Computed properties of Nb2CP2 (C2/m)

Nb2CP2 was derived from V2CAs2 (R-3m; itself a constructed crystal) by replacing As by P, then replacing V by Nb.

How was it computed?
Our DFT code relaxed the cell in rVV10, with our DFT code's soft PAW datasets, plane waves to 420 eV, Gaussian smearing of 0.1 eV. A copy was also relaxed with the hybrid HSE06+D3(BJ) (our DFT code) and r2SCAN+D3(BJ) (VASP).

Computing times, on virtual CPUs of a shared AMD EPYC server
Method | k-points | One run
rVV10 (our DFT code) | 15×15×5 | 56 s on 1 CPU
r2SCAN+D3(BJ) (VASP) | 15×15×5 | not given
HSE06+D3(BJ) (our DFT code) | 12×12×4 | 46 s on 4 CPUs
PBEsol+DMFT (w2dynamics) | 12×12×4 | not given
One run is the wall time to compute the 5-atom cell from scratch, at fixed geometry with those k-points, plus any analysis of its bands, orbitals and charges, which differs between methods. DMFT's k-points and times are for primitive cells, which can have fewer atoms, and one run covers its bands and all the iterations of its loop.

The formation energy's elemental references include diamond-cubic C and orthorhombic P. HSE06+D3(BJ) (our DFT code): In tests on layered crystals, this functional made a layer's own lattice about 1% too small, and put the layers about 3% too close. HSE06+D3(BJ) tends to make a metal's bands too wide and its moments too large, so a GGA is often nearer to measurement. The density of states is a broadened average over interpolated bands, and can be 20% or more from the value at the Fermi level itself. The geometry comes from the rVV10 functional, which tends to make lattice constants too large, by up to about 3%.

Where are the atoms?
The crystal is monoclinic (C2/m). Its primitive cell in POSCAR format:
Nb2CP2
1.0
3.2267 0 0
-1.6134 2.8665 0.0708
0 -1.7098 7.7504
C Nb P
1 2 2
Direct
0 0 0
0.3827 0.7654 0.1552
0.6173 0.2346 0.8448
0.2528 0.5056 0.6101
0.7472 0.4944 0.3899

What does the calculation predict?
Property | Method and value
Formation energy (eV/atom) | rVV10 gives −0.446, HSE06+D3(BJ) gives −0.651, r2SCAN+D3(BJ) gives −0.594
Volume per atom (Å³) | rVV10 gives 14.42, HSE06+D3(BJ) gives 13.15, r2SCAN+D3(BJ) gives 13.76
Bulk modulus (GPa) | rVV10 gives 169, HSE06+D3(BJ) gives 222
Density of states at E_F (states/eV per atom) | rVV10 gives 0.29, HSE06+D3(BJ) gives 0.22, r2SCAN+D3(BJ) gives 0.25

It has no band gap in rVV10, and the states at the Fermi level are mainly Nb d and P p. It has none in HSE06+D3(BJ) either. Dynamical mean-field theory (PBEsol+DMFT in w2dynamics; U = 3 eV and J = 0.48 eV on Nb d; a static U of 2 eV on P p) describes the paramagnet at 600 K. Such results depend on U and J, and some true Mott insulators stay metals. The paramagnet is a Fermi liquid. It has a mass enhancement of 1.1 and no large unscreened d moment.

What is known of its stability?
At 0 K, rVV10 finds no imaginary vibration at the zone centre.